Relaxed structures: amorphous La50Hf35Pb15 oxide

A learned potential made each cell by melting and quenching, and DFT then relaxed it at 0 K.

A cell of the glass, with its volume free (Hf14La20O64Pb6), relaxed in r2SCAN+rVV10:
104
Lattice="11.9123 0 0 0 11.9123 0 0 0 11.9123" pbc="T T T"
La 1.759 3.057 0.031
O 3.997 3.977 0.075
Pb 4.175 10.971 0.144
La 11.138 0.276 0.183
La 6.204 5.259 0.528
La 1.062 6.829 0.719
O 8.797 0.258 0.906
Hf 4.761 2.316 1.014
O 10.737 5.55 1.058
O 0.265 1.928 1.55
O 0.303 10.807 1.617
O 1.549 4.799 1.701
O 3.044 7.284 1.886
O 3.192 10.848 2.014
O 7.236 6.681 2.115
O 3.133 2.112 2.31
O 5.721 1.024 2.374
La 9.546 7.175 2.356
O 5.211 3.787 2.5
La 7.695 11.296 2.639
O 0.045 7.857 2.654
La 11.58 3.885 2.818
O 9.561 9.565 2.776
La 1.582 0.462 3.078
La 3.259 5.319 3.118
Pb 7.513 3.015 3.21
Hf 11.585 9.821 3.185
La 3.518 9.054 3.362
O 6.05 9.04 3.623
Hf 4.528 1.96 3.876
Hf 6.627 7.127 3.917
O 10.634 5.893 3.987
O 9.753 3.187 4.077
O 1.509 10.201 4.213
O 11.2 11.624 4.207
O 8.549 0.642 4.277
O 1.117 4.954 4.5
O 7.178 5.04 4.48
O 0.435 2.219 4.675
O 4.81 6.573 4.708
O 2.166 7.447 4.695
O 8.465 7.434 4.666
Hf 0.238 6.979 4.831
O 3.63 0.535 4.867
O 3.487 3.42 4.861
Hf 10.261 1.381 5.041
O 6.188 2.363 4.968
O 11.211 8.795 5.104
Pb 9.072 9.596 5.316
La 9.208 4.942 5.581
Hf 1.629 3.544 5.75
La 5.317 4.584 6.116
La 0.474 10.752 6.379
Pb 5.312 0.358 6.492
O 9.434 2.682 6.628
O 10.723 0.388 6.735
O 0.215 6.642 6.823
La 3.016 7.365 6.813
O 2.754 4.926 6.917
Pb 6.439 8.185 6.891
O 7.489 4.637 7.16
O 4.58 9.308 7.273
O 0.415 3.402 7.353
O 5.611 2.501 7.547
O 10.118 9.75 7.522
Hf 7.673 2.541 7.609
O 7.078 10.301 7.626
O 5.039 6.482 7.74
O 1.333 0.423 7.959
O 1.364 9.107 8
O 8.113 0.771 8.422
La 11.13 1.659 8.555
La 1.253 4.972 8.74
La 11.011 7.946 8.705
Hf 8.784 10.639 8.801
O 4.382 0.055 8.865
Hf 5.465 10.267 8.958
La 7.808 5.733 9.173
O 6.49 8.109 9.244
O 10.265 5.657 9.302
O 2.644 2.844 9.438
O 7.731 3.288 9.398
O 2.756 6.988 9.422
Hf 2.395 0.737 9.565
La 4.924 3.03 9.763
Hf 4.795 7.06 9.795
O 9.091 8.804 9.771
Hf 2.103 9.028 9.795
O 10.033 11.757 9.949
O 5.641 5.209 10.028
O 4.168 9.109 10.038
O 7.033 10.774 10.237
O 0.71 1.315 10.534
O 0.524 8.213 10.648
O 2.237 10.861 10.616
La 8.121 1.38 10.871
O 0.492 4.841 10.942
O 10.127 2.775 11.028
Hf 10.311 4.733 11.149
O 8.385 5.428 11.394
Pb 7.469 8.797 11.381
O 3.692 1.28 11.466
O 5.55 7.291 11.639
O 6.356 2.612 11.752

A cell of the glass, with its volume free (Hf14La20O64Pb6), relaxed in r2SCAN+rVV10:
104
Lattice="11.9537 0 0 0 11.9537 0 0 0 11.9537" pbc="T T T"
Hf 8.605 1.643 0.041
O 5.683 8.49 0.21
La 2.172 3.591 0.284
O 8.579 9.105 0.308
La 6.728 10.571 0.262
O 0.575 5.306 0.404
Pb 11.593 0.217 0.528
La 5.736 3.572 0.484
Pb 10.104 4.91 0.486
O 7.019 1.06 0.924
O 1.43 1.417 0.99
O 3.99 2.135 1.033
O 5.641 5.875 1.027
O 0.616 8.058 1.094
Hf 1.94 9.681 1.06
O 10.173 1.873 1.205
Hf 4.334 7.443 1.338
O 8.621 6.369 1.423
O 3.452 11.136 1.597
O 2.825 5.883 1.714
Hf 0.812 6.332 2.257
La 9.48 8.443 2.404
O 0.791 10.645 2.412
O 6.14 10.877 2.398
O 3.056 8.697 2.465
O 6.374 3.335 2.613
O 11.259 4.878 2.724
O 5.532 8.183 2.931
Pb 11.353 2.728 3.219
La 7.037 5.477 3.171
La 2.297 0.659 3.268
La 6.575 1.036 3.329
Hf 4.494 10.106 3.266
O 11.352 7.513 3.406
O 1.676 3.05 3.776
O 8.309 9.744 4.002
O 4.486 0.367 4.067
Pb 3.289 4.832 4.087
O 8.496 7.155 4.091
O 1.569 6.239 4.174
La 0.974 9.042 4.409
O 2.777 10.422 4.445
Hf 6.803 8.468 4.64
O 8.408 0.835 4.854
O 8.31 4.442 4.913
La 10.359 5.808 4.881
O 6.054 6.578 5.074
O 5.39 9.867 5.07
O 1.756 0.881 5.617
O 11.263 3.417 5.552
Hf 1.236 2.725 5.882
O 11.375 10.177 5.854
La 9.116 10.733 5.916
La 8.934 2.613 6.204
O 2.884 3.762 6.175
La 3.788 11.335 6.312
O 7.46 8.736 6.568
O 1.152 8.254 6.657
La 7.088 5.75 6.854
O 9.466 5.897 6.979
Pb 1.831 6.278 7.254
O 8.421 0.32 7.683
O 4.585 1.167 7.731
O 7.284 3.567 7.729
Hf 0.147 9.617 7.725
O 4.726 5.256 7.884
O 1.217 2.563 7.963
O 2.039 10.647 7.986
O 5.201 10.195 8.123
O 10.303 8.684 8.16
La 3.628 3.119 8.293
O 9.963 2.645 8.398
Hf 6.755 8.851 8.442
O 11.04 11.371 8.524
O 11.943 6.086 8.632
Hf 9.983 6.733 8.716
La 6.295 0.242 8.898
O 7.937 7.222 8.972
La 1.216 0.493 9.237
Hf 9.713 0.8 9.177
O 2.816 7.103 9.197
Pb 11.644 3.701 9.43
Hf 7.916 3.816 9.605
Hf 4.533 6.009 9.615
O 5.416 7.825 9.551
O 7.61 10.112 9.631
La 3.427 9.423 9.714
O 9.477 4.969 9.768
O 0.522 9.175 9.762
O 7.877 1.801 9.974
O 6.361 4.991 10.195
O 11.345 1.447 10.394
O 2.8 1.778 10.421
La 10.025 9.592 10.425
O 3.545 4.533 10.58
O 10.354 7.32 10.728
La 0.881 7.098 10.763
O 4.918 11.616 10.86
O 9.179 11.879 11.027
O 2.066 10.991 11.293
La 7.397 7.051 11.479
O 8.056 3.577 11.765
O 3.027 8.267 11.798
Hf 3.421 0.506 11.912

A cell of the glass, with its volume free (Hf14La20O64Pb6), relaxed in r2SCAN+rVV10:
104
Lattice="11.9102 0 0 0 11.9102 0 0 0 11.9102" pbc="T T T"
O 5.714 4.397 0.016
La 10.31 9.439 0.156
O 3.838 0.51 0.276
La 0.39 6.333 0.283
O 8.492 2.551 0.371
Pb 4.08 6.077 0.68
O 0.568 2.096 0.863
O 6.13 1.594 0.983
Hf 7.069 3.533 1.366
La 8.163 0.321 1.483
O 2.838 9.598 1.514
O 0.211 11.338 1.457
O 8.098 5.22 1.655
Pb 7.771 7.409 1.687
O 0.073 8.422 1.763
O 9.059 10.118 1.936
O 5.433 7.283 2.022
La 4.29 1.263 2.452
O 3.102 5.345 2.494
Hf 1.269 10.046 2.613
O 11.851 5.722 2.673
O 5.515 3.524 2.845
La 0.316 1.325 3.02
O 8.081 2.781 3.134
La 4.433 9.223 3.102
O 5.574 11.214 3.096
O 2.338 2.341 3.506
O 2.348 11.51 3.483
La 9.632 4.78 3.597
Hf 0.102 7.489 3.616
O 2.069 8.358 3.822
La 4.995 5.755 3.923
O 11.107 3.04 4.046
O 8.311 0.078 4.05
La 1.531 4.454 4.093
La 9.249 9.574 4.126
O 11.781 9.675 4.23
O 10.157 7.365 4.365
Hf 6.636 3.097 4.524
O 7.28 5.105 4.507
O 5.475 1.383 4.879
Hf 6.564 11.525 4.926
O 7.085 9.514 5.009
O 4.848 7.842 5.167
O 3.197 5.64 5.34
O 0.569 6.483 5.35
O 0.231 0.557 5.473
La 2.649 0.975 5.552
La 9.577 1.389 5.777
O 5.183 3.914 5.838
O 9.871 5.094 6.034
O 9.985 10.783 6.009
La 2.475 7.775 6.108
Hf 0.132 10.549 6.125
O 7.766 2.888 6.23
O 2.207 3.207 6.345
O 5.067 10.604 6.255
O 2.208 10.573 6.417
Hf 10.693 6.887 6.549
Hf 5.968 8.858 6.582
O 7.402 0.161 6.726
Pb 7.773 5.288 6.713
Hf 3.562 4.443 6.932
O 9.005 7.701 7.088
O 0.152 8.583 7.088
O 3.809 0.774 7.524
La 5.895 1.821 7.542
O 4.309 8.63 7.812
O 2.46 5.922 7.868
Hf 3.688 10.685 7.91
O 9.703 1.133 8.063
La 9.036 10.64 8.073
O 11.671 10.981 8.111
O 7.052 9.285 8.236
Pb 0.306 1.299 8.396
O 11.041 6.305 8.476
O 4.728 3.923 8.567
Pb 0.586 4.642 8.634
O 2.254 9.745 9.006
Hf 0.217 9.231 9.184
O 7.984 4.566 9.581
La 3.22 7.288 9.639
O 10.116 9.084 9.6
La 9.04 6.906 9.7
O 4.688 11.229 9.704
O 5.632 6.487 9.805
O 6.377 2.069 9.885
Hf 6.037 4.589 9.957
La 8.972 2.338 10.091
O 11.211 2.139 10.268
O 1.602 0.864 10.389
La 6.166 9.155 10.405
O 1.058 7.867 10.464
O 1.452 4.852 10.667
O 0.211 10.535 10.817
Hf 5.547 0.672 11.114
O 4.113 8.701 11.146
La 2.656 10.56 11.274
Hf 11.757 0.606 11.537
Pb 2.285 2.765 11.47
O 7.885 8.104 11.511
O 6.878 11.225 11.503
O 9.817 0.077 11.621
O 10.333 6.916 11.592

A cell of the glass, with its volume free (Hf14La20O64Pb6), relaxed in r2SCAN+rVV10:
104
Lattice="11.7618 0 0 0 11.7618 0 0 0 11.7618" pbc="T T T"
O 4.9 3.025 0.084
O 8.927 2.204 0.298
O 5.98 0.34 0.505
Hf 6.864 2.267 0.564
O 2.091 3.365 0.717
La 9.59 4.669 0.93
O 2.474 8.175 0.896
O 4.337 5.692 1.028
O 7.165 4.196 1.134
La 1.449 5.761 1.122
O 6.944 7.002 1.112
La 4.968 8.243 1.084
O 10.311 7.164 1.169
La 8.516 8.943 1.231
O 9.367 11.193 1.186
Hf 3.834 3.733 1.732
O 11.334 1.661 1.778
La 1.791 0.697 2.03
Hf 9.388 1.186 2.18
O 0.597 10.31 2.195
O 7.352 1.549 2.448
O 11.282 5.039 2.564
O 3.962 1.86 2.682
O 6.382 9.405 2.65
Hf 2.091 8.928 2.777
La 5.575 11.673 2.783
O 2.417 4.682 2.963
La 6.719 5.673 2.955
O 1.035 7.213 3.019
O 3.24 10.693 3.084
Hf 10.769 6.961 3.221
O 4.977 4.332 3.339
O 3.86 8.011 3.426
O 9.993 8.877 3.361
Pb 0.21 3.185 3.573
O 9.7 2.76 3.67
O 8.926 6.028 3.652
O 9.542 11.676 3.835
Hf 11.245 10.435 3.939
O 0.681 0.262 4.553
La 3.329 5.971 4.584
Pb 5.179 2.558 4.702
O 1.098 9.267 4.678
La 6.041 8.752 4.915
O 6.639 11.371 4.913
O 5.821 6.427 5.083
Pb 8.494 3.334 5.334
O 11.003 7.068 5.297
Hf 8.559 11.212 5.549
La 2.634 10.852 5.565
O 3.98 0.887 5.845
O 3.888 4.045 5.871
Pb 8.906 6.926 5.85
O 10.489 10.481 5.962
O 0.424 2.983 6.379
O 4.523 9.546 6.389
O 9.759 4.88 6.596
O 7.778 9.71 6.628
O 8.714 1.095 6.688
Pb 0.238 8.295 6.814
La 11.361 0.751 6.878
La 2.786 2.517 7.203
O 1.117 6.177 7.244
O 3.712 6.644 7.221
La 5.779 0.027 7.339
La 5.661 5.103 7.251
Hf 11.677 4.564 7.389
O 1.711 0.277 7.453
O 5.283 2.357 7.813
O 6.379 7.273 8.107
Hf 4.56 8.333 8.133
O 7.545 4.129 8.225
O 9.8 7.117 8.358
O 1.398 4.166 8.74
O 2.78 9.268 8.674
Hf 9.012 5.257 8.764
Hf 2.627 5.841 8.783
O 5.674 9.86 8.808
O 10.455 3.891 8.935
La 7.927 8.976 8.971
O 4.108 4.456 9.05
La 8.636 1.776 9.209
O 10.871 0.852 9.333
O 7.545 11.482 9.447
O 4.715 0.461 9.546
O 2.754 2.091 9.581
La 2.444 11.507 9.682
Hf 4.75 2.547 9.777
O 3.983 7.242 9.846
O 6.763 2.358 10.297
O 1.51 6.715 10.278
O 0.721 9.436 10.538
La 10.919 7.311 10.603
Hf 2.493 8.511 10.611
La 0.68 2.834 10.69
O 8.859 5.747 10.655
Hf 5.857 10.899 10.662
O 9.584 9.161 10.765
Pb 6.092 5.504 11.234
O 3.987 9.96 11.182
O 6.756 9.24 11.304
La 10.958 11.094 11.266
O 1.284 0.505 11.536
O 11.523 4.844 11.492

A cell of the glass, with its volume free (Hf14La20O64Pb6), relaxed in r2SCAN+rVV10:
104
Lattice="12.0397 0 0 0 12.0397 0 0 0 12.0397" pbc="T T T"
O 1.341 4.158 0.124
La 5.59 9.844 0.06
La 1.978 11.236 0.446
O 6.75 11.91 0.4
O 0.902 8.772 0.531
O 11.263 1.858 0.564
O 2.502 1.546 0.744
La 1.535 6.534 0.829
Hf 11.088 9.582 0.801
La 4.76 1.368 1.135
O 11.232 5.46 1.194
O 4.095 11.135 1.346
La 5.806 6.038 1.64
O 9.501 11.064 1.629
O 0.115 10.992 1.837
O 10.118 8.244 1.935
Hf 7.857 0.208 2.013
O 3.511 6.338 1.988
O 5.925 8.434 2.011
O 8.103 6.42 2.194
Hf 10.941 0.508 2.262
La 1.719 3.131 2.355
O 9.234 1.606 2.535
O 6.56 1.746 2.594
O 3.949 2.975 2.885
La 8.015 8.733 3.051
O 0.489 1.441 3.161
La 10.268 6.053 3.214
Pb 3.727 9.313 3.15
O 7.332 10.981 3.393
O 1.144 5.254 3.571
O 5.768 4.875 3.803
Hf 5.616 2.771 4.105
O 10.726 0.02 4.291
La 3.427 5.593 4.343
O 10.341 4.24 4.526
O 2.126 11.027 4.466
O 5.144 0.86 4.762
Hf 0.632 0.397 4.916
O 3.096 7.926 4.93
O 5.013 10.286 4.898
La 9.535 2.262 4.972
O 7.332 2.905 5.252
O 10.37 7.301 5.328
O 7.581 8.273 5.337
Pb 6.791 11.6 5.372
O 2.356 1.428 5.467
Hf 3.642 11.782 5.613
O 4.713 3.382 5.91
La 0.072 5.206 5.851
O 11.756 1.903 6.018
O 4.74 6.271 6.224
La 6.564 4.909 6.283
La 1.537 8.92 6.304
O 2.239 4.385 6.363
La 5.217 8.518 6.493
O 0.401 11.088 6.556
Hf 8.932 7.678 6.694
O 3.253 10.307 6.95
Hf 3.186 2.593 6.98
O 8.636 5.779 7.07
Pb 10.351 11.078 7.089
O 0.994 6.868 7.331
O 3.906 0.748 7.438
O 9.475 2.317 7.649
O 11.391 4.294 7.792
Hf 11.631 2.317 7.963
La 3.139 5.809 8.014
O 10.143 8.801 7.955
O 7.077 8.216 8.115
O 3.716 8.023 8.169
O 1.595 2.057 8.265
La 1.969 11.597 8.633
O 11.263 0.371 8.727
Pb 7.924 1.154 8.673
O 5.659 5.659 8.733
O 3.822 3.619 8.841
La 9.385 4.509 9.008
O 1.347 9.319 8.952
La 11.89 7.511 9.364
O 7.19 3.149 9.497
O 8.463 6.436 9.816
Hf 6.597 7.197 9.793
Hf 3.065 8.588 9.918
Hf 5.534 4.086 10.037
O 11.623 2.798 10.089
Pb 9.009 9.771 10.071
O 2.067 6.921 10.424
O 9.132 1.269 10.541
O 11.19 5.569 10.495
O 3.372 10.454 10.625
O 1.189 0.502 10.662
La 2.291 2.632 10.653
O 4.894 8.041 10.697
Hf 11.144 0.802 10.771
O 10.446 8.439 11.135
O 7.501 8.487 11.278
O 10.902 10.978 11.338
O 4.622 2.901 11.367
O 6.235 5.468 11.351
O 9.305 4.155 11.587
Hf 11.341 4.01 11.784
Pb 7.922 2.57 11.899
La 9.197 6.633 12.008

A cell of the glass, with its volume free (Hf14La20O64Pb6), relaxed in r2SCAN+rVV10:
104
Lattice="11.9095 0 0 0 11.9095 0 0 0 11.9095" pbc="T T T"
Pb 3.081 4.578 -0.001
Pb 10.952 11.285 0.244
O 3.243 1.153 0.315
O 8.501 3.579 0.254
Hf 9.219 5.576 0.47
La 3.233 10.562 0.467
O 3.924 8.276 0.564
Pb 7.432 10.909 0.553
Hf 5.844 7.592 0.923
O 10.611 6.932 0.983
O 5.115 3.764 1.146
O 1.89 6.145 1.15
La 5.491 1.47 1.291
O 7.895 6.964 1.322
O 1.045 11.659 1.348
O 9.507 0.408 1.622
O 2.199 3.524 1.726
O 5.298 11.028 1.729
Hf 9.477 8.417 1.772
Hf 1.957 1.546 1.928
La 0.146 4.968 2.148
O 11.036 9.829 2.172
O 11.772 2.439 2.371
La 9.094 2.509 2.448
O 9.512 4.82 2.436
O 7.855 9.72 2.402
O 2.572 9.924 2.577
La 2.576 7.583 2.711
O 5.239 7.671 2.903
O 3.654 1.445 2.964
Hf 0.756 10.568 3.235
O 7.002 1.59 3.346
La 4.191 3.779 3.376
O 9.537 7.879 3.713
O 1.252 0.537 3.817
La 5.68 10.002 3.787
La 9.262 11.174 3.792
O 0.538 6.445 3.875
O 6.206 5.136 4.161
O 3.339 5.805 4.23
Hf 0.028 2.206 4.383
La 8.461 5.943 4.387
O 9.959 1.547 4.531
O 1.305 9.029 4.531
O 1.93 3.094 4.559
Hf 5.103 6.681 4.773
O 11.223 10.667 4.848
O 11.248 4.005 4.881
O 7.445 11.238 5.142
Hf 6.472 1.133 5.232
O 4.897 2.469 5.282
Pb 11.324 7.955 5.276
O 4.196 8.599 5.278
O 4.916 11.608 5.404
La 2.991 1.008 5.488
O 6.834 7.501 5.568
La 1.331 5.119 5.702
Hf 2.483 8.844 6.236
O 0.295 1.592 6.426
O 7.447 2.246 6.595
O 9.017 5.156 6.576
O 1.513 7.209 6.621
La 9.788 2.914 6.684
O 4.83 5.993 6.71
O 2.061 10.822 6.787
La 11.302 11.361 7.133
La 5.313 3.695 7.265
O 2.926 2.508 7.514
Hf 6.467 6.976 7.504
O 0.123 4.076 7.84
La 5.249 10.554 7.844
O 9.81 0.917 8.026
O 5.467 0.975 8.025
O 8.354 7.484 8.076
Hf 1.135 2.311 8.201
O 3.205 8.971 8.17
O 6.864 5.236 8.429
Hf 8.992 5.602 8.593
O 0.101 9.679 8.594
O 5.753 8.251 8.803
La 7.603 1.084 8.92
Hf 1.984 10.472 8.945
O 7.306 10.749 8.934
O 1.156 0.442 8.954
O 9.084 3.567 9.105
O 10.82 6.271 9.057
O 4.735 3.74 9.446
Hf 0.311 4.984 9.708
O 3.797 11.171 9.683
La 3.933 1.62 9.882
O 1.313 3.201 10.027
O 1.626 6.397 9.957
La 7.983 8.76 9.953
La 3.658 7.61 10.163
Pb 11.835 8.176 10.352
O 8.391 6.069 10.593
O 1.959 9.365 10.675
La 6.442 4.293 10.842
O 6.144 1.758 10.892
Pb 10.121 2.651 10.856
O 11.031 4.638 11.416
O 5.351 6.279 11.458
O 6.426 9.042 11.654
O 9.305 9.447 11.859
